Relaxed structures: Fm-3m Pd(111) on Pmmn Cu3Sn(100)

4 cells of Pd(111) on 1 of Cu3Sn(100), with [1-21] along [001]; the film is strained by −0.4% and −0.9% in the plane and +0.8% along its normal. The learned potential PET-MAD placed the film on the substrate, for up to three pairs of terminations. DFT then relaxed up to 6 Å on each side of the interface, with the rest of the substrate held and the rest of the film rigid, and the same atoms of each slab alone.

The interface (Cu18Pd24Sn6), relaxed in r2SCAN+rVV10:
48
Lattice="4.7566 0 0 0 5.4595 0 0 0 38.4" pbc="T T F"
Sn 3.991 2.734 7.052
Cu 3.821 0.003 7.39
Cu 1.628 1.413 7.387
Cu 1.627 4.05 7.389
Cu 3.153 1.422 9.443
Cu 3.155 4.039 9.442
Sn 0.779 0.002 9.452
Cu 0.868 2.732 9.458
Cu 3.798 0 11.558
Cu 1.64 1.387 11.574
Sn 4.007 2.73 11.614
Cu 1.639 4.073 11.574
Sn 0.736 0 13.71
Cu 3.111 1.325 13.721
Cu 0.976 2.73 13.725
Cu 3.111 4.134 13.721
Sn 3.996 2.73 15.832
Cu 3.824 0 15.886
Cu 1.638 1.373 15.87
Cu 1.638 4.087 15.87
Sn 0.782 0 18.013
Cu 3.152 1.418 18.002
Cu 0.851 2.73 17.991
Cu 3.151 4.041 18.002
Pd 2.398 0 20.113
Pd 4.739 1.385 20.117
Pd 2.364 2.729 20.109
Pd 4.739 4.074 20.117
Pd 3.962 0 22.397
Pd 1.582 1.364 22.39
Pd 3.955 2.729 22.391
Pd 1.582 4.095 22.39
Pd 0.765 2.729 24.648
Pd 3.144 1.363 24.651
Pd 3.144 4.094 24.651
Pd 0.768 5.459 24.653
Pd 4.709 1.363 26.898
Pd 2.33 2.728 26.898
Pd 4.709 4.093 26.898
Pd 2.33 5.458 26.898
Pd 1.536 1.36 29.142
Pd 3.914 2.725 29.142
Pd 1.536 4.09 29.142
Pd 3.914 5.455 29.142
Pd 3.12 1.363 31.412
Pd 0.742 2.728 31.412
Pd 3.12 4.092 31.412
Pd 0.742 5.457 31.412

The strained slab of Fm-3m Pd(111) alone (Pd24), relaxed in r2SCAN+rVV10:
24
Lattice="4.7566 0 0 0 5.4595 0 0 0 25.6" pbc="T T F"
Pd 2.366 0.007 7.167
Pd 4.744 1.371 7.166
Pd 2.363 2.737 7.168
Pd 4.745 4.102 7.168
Pd 3.952 0.004 9.439
Pd 1.573 1.367 9.438
Pd 3.952 2.733 9.439
Pd 1.575 4.098 9.438
Pd 3.156 1.364 11.678
Pd 0.777 2.728 11.677
Pd 3.155 4.093 11.679
Pd 0.778 5.457 11.678
Pd 4.736 1.361 13.92
Pd 2.358 2.725 13.92
Pd 4.736 4.09 13.92
Pd 2.358 5.455 13.92
Pd 1.564 1.357 16.163
Pd 3.942 2.722 16.163
Pd 1.564 4.087 16.163
Pd 3.942 5.452 16.163
Pd 3.147 1.36 18.434
Pd 0.769 2.725 18.434
Pd 3.147 4.09 18.434
Pd 0.769 5.454 18.434
